Relaxed structures from a DFT study of In on Rh's site at the 1/2⟨110⟩ 60° dislocation in Rh (Fm-3m)

They can include metastable forms and reference structures, such as a clean host or a free molecule. Learned potentials proposed many of the starting structures, and made any amorphous part.

The defect in the dipole's cell (InRh629), relaxed in PBEsol with the first 420 atoms held:
630
Lattice="40.6923 0 -0.6684 1.2043 26.2167 0.6924 0 0 8.0214" pbc="T T T"
Rh 19.523 1.009 -0.283
Rh 39.639 9.877 -0.299
Rh 29.058 0.848 -0.168
Rh 24.29 0.858 -0.246
Rh 25.884 3.016 -0.175
Rh 21.156 3.115 -0.21
Rh 22.783 5.244 -0.15
Rh 38.204 7.618 -0.202
Rh 35.098 9.699 -0.171
Rh 36.579 11.949 -0.233
Rh 33.828 0.95 -0.06
Rh 30.61 3.037 -0.112
Rh 35.337 3.162 -0.056
Rh 27.461 5.187 -0.125
Rh 32.133 5.243 -0.098
Rh 36.815 5.379 -0.078
Rh 33.62 7.463 -0.122
Rh 38.6 1.124 0.007
Rh 40.088 3.338 0.003
Rh 2.021 7.829 0.24
Rh 33.509 24.956 0.602
Rh 0.868 5.543 0.703
Rh 35.343 20.712 0.672
Rh 36.815 22.917 0.705
Rh 38.303 25.131 0.701
Rh 2.701 1.299 0.774
Rh 40.088 20.876 0.786
Rh 41.566 23.092 0.764
Rh 7.524 1.367 0.937
Rh 4.237 3.482 0.891
Rh 40.325 14.306 0.942
Rh 38.699 18.637 0.91
Rh 17.13 1.117 1.041
Rh 12.33 1.321 1.006
Rh 9.119 3.534 1.036
Rh 40.47 7.722 1.049
Rh 38.845 12.043 1.031
Rh 37.264 16.377 1.008
Rh 26.672 0.838 1.121
Rh 21.91 0.917 1.071
Rh 23.523 3.05 1.142
Rh 18.78 3.206 1.115
Rh 13.991 3.427 1.091
Rh 5.761 5.64 1.101
Rh 37.373 9.78 1.11
Rh 35.793 14.118 1.095
Rh 31.446 0.884 1.229
Rh 28.246 3.013 1.191
Rh 25.124 5.201 1.198
Rh 29.797 5.202 1.227
Rh 20.435 5.313 1.179
Rh 34.471 5.305 1.249
Rh 15.682 5.508 1.171
Rh 10.679 5.668 1.161
Rh 31.317 7.41 1.23
Rh 35.918 7.533 1.186
Rh 13.092 7.872 1.235
Rh 32.817 9.634 1.207
Rh 34.31 11.87 1.167
Rh 36.211 1.033 1.312
Rh 32.972 3.09 1.255
Rh 37.709 3.246 1.306
Rh 39.172 5.462 1.281
Rh 8.712 7.89 1.279
Rh 14.644 9.988 1.295
Rh 10.167 10.113 1.344
Rh 4.257 7.856 1.431
Rh 5.706 10.07 1.444
Rh 7.198 12.293 1.428
Rh 11.697 12.292 1.371
Rh 13.247 14.443 1.402
Rh 8.709 14.504 1.432
Rh 2.382 25.305 1.436
Rh 2.685 12.212 1.54
Rh 4.172 14.444 1.496
Rh 1.112 16.556 1.548
Rh 5.676 16.668 1.478
Rh 10.244 16.691 1.451
Rh 2.59 18.792 1.498
Rh 7.199 18.879 1.478
Rh 11.812 18.861 1.483
Rh 4.077 21.012 1.474
Rh 13.427 21.012 1.526
Rh 8.749 21.069 1.501
Rh 5.6 23.218 1.488
Rh 7.151 25.407 1.544
Rh 1.209 9.975 1.613
Rh 15.054 23.141 1.586
Rh 10.326 23.24 1.551
Rh 11.919 25.398 1.622
Rh 16.687 25.248 1.658
Rh 31.1 24.913 1.846
Rh 34.413 22.821 1.972
Rh 35.906 25.035 1.999
Rh 0.304 1.219 2.051
Rh 1.797 3.434 2.077
Rh 37.731 20.793 2.1
Rh 39.194 23.009 2.075
Rh 40.692 25.222 2.07
Rh 5.11 1.342 2.204
Rh 40.986 18.722 2.196
Rh 9.931 1.367 2.315
Rh 6.673 3.512 2.323
Rh 3.327 5.594 2.303
Rh 41.111 12.137 2.288
Rh 39.531 16.474 2.272
Rh 36.434 18.532 2.334
Rh 24.29 0.858 2.428
Rh 19.523 1.009 2.391
Rh 14.732 1.227 2.363
Rh 16.392 3.313 2.441
Rh 11.568 3.517 2.406
Rh 39.639 9.877 2.374
Rh 36.579 11.949 2.441
Rh 38.059 14.212 2.351
Rh 35.003 16.28 2.438
Rh 29.058 0.848 2.506
Rh 25.884 3.016 2.499
Rh 21.156 3.115 2.464
Rh 22.783 5.244 2.524
Rh 27.461 5.187 2.549
Rh 18.073 5.403 2.511
Rh 13.223 5.612 2.504
Rh 8.193 5.663 2.482
Rh 38.204 7.618 2.472
Rh 35.098 9.699 2.502
Rh 33.828 0.95 2.613
Rh 30.61 3.037 2.562
Rh 35.337 3.162 2.617
Rh 32.133 5.243 2.576
Rh 36.815 5.379 2.596
Rh 33.62 7.463 2.552
Rh 15.296 7.746 2.563
Rh 10.905 7.923 2.589
Rh 38.6 1.124 2.681
Rh 40.088 3.338 2.677
Rh 6.492 7.859 2.666
Rh 7.936 10.096 2.723
Rh 12.404 10.082 2.652
Rh 9.446 12.31 2.731
Rh 4.946 12.263 2.812
Rh 6.442 14.485 2.795
Rh 10.978 14.492 2.751
Rh 3.393 16.621 2.843
Rh 7.96 16.694 2.798
Rh 12.528 16.655 2.783
Rh 4.893 18.845 2.82
Rh 9.506 18.885 2.816
Rh 1.739 20.95 2.801
Rh 6.413 21.054 2.822
Rh 3.238 23.165 2.794
Rh 4.764 25.371 2.82
Rh 2.021 7.829 2.913
Rh 3.464 10.04 2.855
Rh 1.901 14.385 2.884
Rh 11.086 21.055 2.852
Rh 7.963 23.243 2.859
Rh 12.687 23.206 2.908
Rh 9.538 25.418 2.928
Rh 14.3 25.339 2.979
Rh 35.343 20.712 3.346
Rh 33.509 24.956 3.276
Rh 2.701 1.299 3.447
Rh 0.868 5.543 3.376
Rh 36.815 22.917 3.379
Rh 41.566 23.092 3.438
Rh 38.303 25.131 3.375
Rh 40.088 20.876 3.459
Rh 7.524 1.367 3.611
Rh 4.237 3.482 3.565
Rh 40.325 14.306 3.616
Rh 38.699 18.637 3.584
Rh 21.91 0.917 3.744
Rh 17.13 1.117 3.714
Rh 12.33 1.321 3.679
Rh 9.119 3.534 3.71
Rh 40.47 7.722 3.722
Rh 38.845 12.043 3.705
Rh 37.264 16.377 3.682
Rh 26.672 0.838 3.795
Rh 23.523 3.05 3.816
Rh 18.78 3.206 3.788
Rh 13.991 3.427 3.765
Rh 15.682 5.508 3.845
Rh 5.761 5.64 3.775
Rh 10.679 5.668 3.835
Rh 37.373 9.78 3.784
Rh 34.31 11.87 3.84
Rh 35.793 14.118 3.769
Rh 31.446 0.884 3.903
Rh 28.247 3.013 3.864
Rh 32.972 3.09 3.929
Rh 25.124 5.201 3.871
Rh 29.797 5.202 3.901
Rh 20.435 5.313 3.852
Rh 34.471 5.305 3.923
Rh 31.317 7.41 3.904
Rh 35.918 7.533 3.86
Rh 13.092 7.872 3.909
Rh 32.817 9.634 3.881
Rh 36.211 1.033 3.985
Rh 37.709 3.246 3.98
Rh 39.172 5.462 3.955
Rh 8.712 7.89 3.953
Rh 14.644 9.988 3.969
Rh 10.167 10.113 4.018
Rh 11.697 12.292 4.044
Rh 4.257 7.856 4.105
Rh 5.706 10.07 4.117
Rh 7.198 12.293 4.102
Rh 13.247 14.443 4.076
Rh 8.709 14.504 4.106
Rh 10.244 16.691 4.125
Rh 4.077 21.012 4.148
Rh 2.382 25.305 4.11
Rh 2.685 12.212 4.213
Rh 4.172 14.444 4.17
Rh 1.112 16.556 4.222
Rh 5.676 16.668 4.152
Rh 2.59 18.792 4.172
Rh 7.199 18.879 4.152
Rh 11.812 18.861 4.156
Rh 13.427 21.012 4.2
Rh 8.749 21.069 4.175
Rh 5.6 23.218 4.161
Rh 10.326 23.24 4.225
Rh 7.151 25.407 4.217
Rh 1.209 9.975 4.286
Rh 15.054 23.141 4.26
Rh 16.687 25.248 4.332
Rh 11.919 25.398 4.295
Rh 31.1 24.913 4.519
Rh 34.413 22.821 4.646
Rh 0.304 1.219 4.725
Rh 39.194 23.009 4.749
Rh 35.906 25.035 4.672
Rh 40.692 25.222 4.744
Rh 1.797 3.434 4.751
Rh 37.731 20.793 4.774
Rh 5.11 1.342 4.877
Rh 39.531 16.474 4.946
Rh 40.986 18.722 4.87
Rh 14.732 1.227 5.036
Rh 9.931 1.367 4.989
Rh 6.672 3.512 4.996
Rh 3.327 5.594 4.977
Rh 39.639 9.877 5.048
Rh 41.111 12.137 4.962
Rh 38.059 14.212 5.025
Rh 36.434 18.532 5.008
Rh 24.29 0.858 5.102
Rh 19.523 1.009 5.065
Rh 21.156 3.115 5.138
Rh 16.392 3.313 5.115
Rh 11.568 3.517 5.079
Rh 38.204 7.618 5.146
Rh 36.579 11.949 5.114
Rh 35.003 16.28 5.112
Rh 29.058 0.848 5.18
Rh 25.884 3.016 5.173
Rh 30.61 3.037 5.236
Rh 22.783 5.244 5.198
Rh 27.461 5.187 5.223
Rh 32.133 5.243 5.25
Rh 18.073 5.403 5.184
Rh 13.223 5.612 5.177
Rh 8.193 5.663 5.156
Rh 33.62 7.463 5.226
Rh 15.296 7.746 5.237
Rh 35.098 9.699 5.176
Rh 33.828 0.95 5.287
Rh 35.337 3.162 5.291
Rh 40.088 3.338 5.35
Rh 36.815 5.379 5.27
Rh 6.492 7.859 5.34
Rh 10.905 7.923 5.263
Rh 12.404 10.082 5.325
Rh 38.6 1.124 5.354
Rh 7.936 10.096 5.397
Rh 9.446 12.31 5.404
Rh 10.978 14.492 5.425
Rh 3.464 10.04 5.529
Rh 4.946 12.263 5.486
Rh 6.442 14.485 5.469
Rh 3.393 16.621 5.517
Rh 7.96 16.694 5.472
Rh 12.528 16.655 5.456
Rh 4.893 18.845 5.494
Rh 9.506 18.885 5.49
Rh 1.739 20.95 5.475
Rh 6.413 21.054 5.496
Rh 11.086 21.055 5.526
Rh 3.238 23.165 5.468
Rh 7.963 23.243 5.533
Rh 4.764 25.371 5.494
Rh 2.021 7.829 5.587
Rh 1.901 14.385 5.557
Rh 12.687 23.206 5.582
Rh 9.538 25.418 5.602
Rh 14.3 25.339 5.653
Rh 33.509 24.956 5.95
Rh 0.868 5.543 6.05
Rh 35.343 20.712 6.02
Rh 38.303 25.131 6.049
Rh 2.701 1.299 6.121
Rh 40.088 20.876 6.133
Rh 36.815 22.917 6.052
Rh 41.566 23.092 6.112
Rh 4.237 3.482 6.239
Rh 7.524 1.367 6.284
Rh 40.325 14.306 6.29
Rh 38.699 18.637 6.258
Rh 21.91 0.917 6.418
Rh 17.13 1.117 6.388
Rh 12.33 1.321 6.353
Rh 13.991 3.427 6.438
Rh 9.119 3.534 6.383
Rh 5.761 5.64 6.449
Rh 40.47 7.722 6.396
Rh 38.845 12.043 6.378
Rh 35.793 14.118 6.442
Rh 37.264 16.377 6.356
Rh 26.672 0.838 6.469
Rh 23.523 3.05 6.489
Rh 28.247 3.013 6.538
Rh 18.78 3.206 6.462
Rh 25.124 5.201 6.545
Rh 20.435 5.313 6.526
Rh 15.682 5.508 6.518
Rh 10.679 5.668 6.509
Rh 35.918 7.533 6.533
Rh 37.373 9.78 6.457
Rh 34.31 11.87 6.514
Rh 31.446 0.884 6.576
Rh 32.972 3.09 6.603
Rh 29.797 5.202 6.575
Rh 34.471 5.305 6.596
Rh 39.172 5.462 6.629
Rh 31.317 7.41 6.577
Rh 8.712 7.89 6.627
Rh 13.092 7.872 6.583
Rh 32.817 9.634 6.554
Rh 14.644 9.988 6.643
Rh 36.211 1.033 6.659
Rh 37.709 3.246 6.654
Rh 10.167 10.113 6.691
Rh 11.697 12.292 6.718
Rh 4.257 7.856 6.778
Rh 5.706 10.071 6.791
Rh 7.198 12.293 6.775
Rh 4.172 14.444 6.843
Rh 13.247 14.443 6.75
Rh 8.709 14.504 6.78
Rh 5.676 16.668 6.826
Rh 10.244 16.691 6.799
Rh 2.59 18.792 6.846
Rh 7.199 18.879 6.826
Rh 11.812 18.861 6.83
Rh 4.077 21.012 6.821
Rh 8.749 21.069 6.848
Rh 5.6 23.218 6.835
Rh 2.382 25.305 6.784
Rh 2.685 12.212 6.887
Rh 1.112 16.556 6.895
Rh 13.427 21.012 6.874
Rh 15.054 23.141 6.934
Rh 10.326 23.24 6.898
Rh 7.151 25.407 6.891
Rh 1.209 9.975 6.96
Rh 16.687 25.248 7.006
Rh 11.919 25.398 6.969
Rh 31.1 24.913 7.193
Rh 34.413 22.821 7.319
Rh 35.906 25.035 7.346
Rh 0.304 1.219 7.398
Rh 1.797 3.434 7.424
Rh 37.731 20.793 7.447
Rh 39.194 23.009 7.422
Rh 40.692 25.222 7.417
Rh 40.986 18.722 7.544
Rh 5.11 1.342 7.551
Rh 41.111 12.137 7.635
Rh 39.531 16.474 7.62
Rh 14.732 1.227 7.71
Rh 9.931 1.367 7.662
Rh 6.672 3.512 7.67
Rh 3.327 5.594 7.651
Rh 38.059 14.212 7.698
Rh 36.434 18.532 7.681
Rh 16.392 3.313 7.788
Rh 11.568 3.517 7.753
Rh 8.193 5.663 7.829
Rh 35.003 16.28 7.785
Rh 18.073 5.403 7.858
Rh 13.223 5.612 7.851
Rh 15.296 7.746 7.911
Rh 10.905 7.924 7.936
Rh 6.492 7.859 8.014
Rh 12.404 10.082 7.999
Rh 7.936 10.096 8.07
Rh 9.446 12.31 8.078
Rh 6.442 14.485 8.143
Rh 10.978 14.492 8.1
Rh 7.96 16.694 8.146
Rh 12.528 16.655 8.131
Rh 1.739 20.95 8.149
Rh 3.238 23.165 8.142
Rh 3.464 10.04 8.202
Rh 4.946 12.263 8.16
Rh 1.901 14.385 8.232
Rh 3.393 16.621 8.191
Rh 4.893 18.845 8.168
Rh 9.506 18.885 8.164
Rh 6.413 21.054 8.171
Rh 11.086 21.055 8.2
Rh 7.963 23.243 8.207
Rh 4.764 25.371 8.168
Rh 12.687 23.206 8.256
Rh 14.3 25.339 8.327
Rh 9.538 25.418 8.276
Rh 33.528 14.041 -0.163
Rh 24.398 7.392 -0.108
Rh 29.012 7.375 -0.103
Rh 19.804 7.522 -0.113
Rh 25.969 9.556 -0.078
Rh 30.536 9.585 -0.103
Rh 21.405 9.657 -0.066
Rh 27.504 11.749 -0.059
Rh 32.041 11.81 -0.121
Rh 29.017 13.96 -0.053
Rh 22.964 11.799 -0.027
Rh 24.525 13.917 0.021
Rh 26.082 16.145 0.051
Rh 21.534 16.282 0.11
Rh 27.517 18.36 0.102
Rh 23.112 18.447 0.173
Rh 25.523 20.606 0.227
Rh 30.448 20.616 0.273
Rh 27.094 22.724 0.342
Rh 22.213 22.843 0.286
Rh 23.88 24.94 0.371
Rh 28.687 24.89 0.439
Rh 31.971 22.773 0.482
Rh 34.193 18.426 1.138
Rh 22.096 7.444 1.226
Rh 26.706 7.368 1.234
Rh 17.535 7.624 1.223
Rh 28.254 9.557 1.25
Rh 31.271 13.99 1.236
Rh 32.751 16.214 1.196
Rh 23.682 9.59 1.266
Rh 19.139 9.756 1.275
Rh 25.24 11.74 1.301
Rh 29.772 11.767 1.252
Rh 20.701 11.894 1.318
Rh 16.196 12.116 1.34
Rh 26.77 13.94 1.321
Rh 28.298 16.156 1.331
Rh 22.265 14.039 1.353
Rh 17.761 14.251 1.382
Rh 23.808 16.184 1.429
Rh 19.307 16.391 1.44
Rh 14.803 16.59 1.444
Rh 29.729 18.4 1.388
Rh 25.314 18.33 1.454
Rh 20.904 18.513 1.497
Rh 16.401 18.733 1.49
Rh 18.136 20.855 1.54
Rh 28.013 20.591 1.569
Rh 22.981 20.677 1.559
Rh 24.644 22.75 1.647
Rh 19.814 22.947 1.61
Rh 32.882 20.661 1.742
Rh 29.535 22.743 1.726
Rh 26.28 24.891 1.736
Rh 21.474 25.036 1.687
Rh 33.528 14.041 2.51
Rh 24.399 7.39 2.566
Rh 29.013 7.375 2.571
Rh 19.805 7.524 2.56
Rh 25.968 9.562 2.597
Rh 30.536 9.585 2.571
Rh 21.405 9.664 2.606
Rh 16.886 9.868 2.619
Rh 27.51 11.745 2.615
Rh 22.965 11.81 2.645
Rh 32.04 11.81 2.553
Rh 29.023 13.953 2.62
Rh 30.509 16.182 2.607
Rh 31.96 18.398 2.621
Rh 18.446 12.002 2.666
Rh 13.948 12.222 2.691
Rh 24.519 13.959 2.674
Rh 20.012 14.138 2.708
Rh 15.508 14.36 2.73
Rh 26.055 16.14 2.704
Rh 21.563 16.275 2.758
Rh 17.072 16.498 2.776
Rh 23.12 18.406 2.821
Rh 27.507 18.363 2.774
Rh 18.666 18.638 2.829
Rh 14.113 18.809 2.824
Rh 25.514 20.587 2.891
Rh 30.449 20.616 2.947
Rh 20.526 20.756 2.882
Rh 15.775 20.944 2.872
Rh 17.428 23.051 2.936
Rh 27.088 22.721 3.014
Rh 22.219 22.84 2.959
Rh 23.878 24.941 3.044
Rh 19.078 25.141 3.01
Rh 28.685 24.889 3.113
Rh 31.972 22.773 3.156
Rh 34.193 18.426 3.812
Rh 22.096 7.445 3.899
Rh 26.706 7.368 3.906
Rh 17.535 7.624 3.897
Rh 23.682 9.592 3.939
Rh 28.253 9.557 3.925
Rh 19.138 9.756 3.947
Rh 29.772 11.767 3.929
Rh 31.271 13.989 3.912
Rh 32.751 16.214 3.868
Rh 25.241 11.741 3.96
Rh 20.7 11.894 3.992
Rh 16.196 12.116 4.014
Rh 26.773 13.938 3.984
Rh 22.264 14.037 4.035
Rh 23.814 16.173 4.04
Rh 28.298 16.155 3.99
Rh 17.76 14.25 4.057
Rh 19.308 16.39 4.101
Rh 14.803 16.589 4.116
Rh 25.311 18.33 4.149
Rh 29.727 18.4 4.06
Rh 20.908 18.512 4.157
Rh 16.4 18.733 4.165
Rh 28.013 20.591 4.243
Rh 22.973 20.678 4.219
Rh 18.135 20.855 4.215
Rh 24.639 22.751 4.319
Rh 19.814 22.947 4.285
Rh 32.882 20.661 4.416
Rh 29.536 22.743 4.4
Rh 26.279 24.891 4.409
Rh 21.475 25.035 4.361
Rh 24.398 7.392 5.24
Rh 29.012 7.375 5.245
Rh 19.804 7.522 5.234
Rh 30.536 9.585 5.245
Rh 32.041 11.81 5.227
Rh 33.528 14.042 5.184
Rh 25.969 9.556 5.271
Rh 21.404 9.658 5.278
Rh 16.885 9.866 5.293
Rh 27.504 11.749 5.29
Rh 22.964 11.8 5.316
Rh 18.443 12.001 5.338
Rh 24.528 13.914 5.321
Rh 29.017 13.96 5.295
Rh 30.515 16.184 5.281
Rh 31.959 18.4 5.295
Rh 13.948 12.222 5.364
Rh 20.009 14.136 5.382
Rh 15.509 14.359 5.404
Rh 26.084 16.136 5.352
Rh 21.534 16.275 5.408
Rh 27.512 18.358 5.445
Rh 17.065 16.499 5.451
Rh 23.119 18.449 5.479
Rh 18.673 18.633 5.503
Rh 14.112 18.808 5.498
Rh 15.773 20.944 5.546
Rh 25.526 20.61 5.555
Rh 30.448 20.615 5.621
Rh 20.527 20.75 5.556
Rh 22.211 22.843 5.636
Rh 17.428 23.051 5.61
Rh 27.095 22.726 5.689
Rh 23.878 24.94 5.719
Rh 19.078 25.141 5.684
Rh 31.972 22.773 5.83
Rh 28.687 24.89 5.786
Rh 32.75 16.214 6.543
Rh 34.192 18.426 6.486
Rh 22.096 7.444 6.573
Rh 26.706 7.368 6.581
Rh 17.534 7.623 6.571
Rh 23.683 9.595 6.613
Rh 28.253 9.559 6.598
Rh 19.139 9.757 6.622
Rh 25.236 11.751 6.643
Rh 29.771 11.768 6.601
Rh 31.269 13.99 6.584
Rh 20.692 11.874 6.665
Rh 16.197 12.117 6.688
Rh 26.762 13.948 6.666
Rh 22.24 13.981 6.702
Rh 17.763 14.254 6.73
In 23.808 16.168 6.744
Rh 28.285 16.159 6.674
Rh 29.726 18.398 6.734
Rh 19.32 16.387 6.78
Rh 14.803 16.589 6.79
Rh 25.33 18.391 6.818
Rh 20.918 18.505 6.835
Rh 16.403 18.733 6.838
Rh 28.013 20.592 6.916
Rh 22.995 20.668 6.897
Rh 18.136 20.854 6.888
Rh 24.642 22.752 6.994
Rh 19.815 22.945 6.958
Rh 21.475 25.034 7.035
Rh 32.882 20.661 7.089
Rh 29.536 22.744 7.073
Rh 26.281 24.891 7.083
Rh 16.886 9.867 7.966
Rh 18.444 12.002 8.014
Rh 13.948 12.222 8.038
Rh 30.516 16.183 7.952
Rh 31.959 18.401 7.969
Rh 20.01 14.138 8.056
Rh 15.509 14.359 8.077
Rh 17.065 16.499 8.123
Rh 18.673 18.634 8.175
Rh 14.112 18.808 8.171
Rh 20.529 20.75 8.229
Rh 15.773 20.944 8.219
Rh 17.429 23.051 8.284
Rh 19.078 25.141 8.357
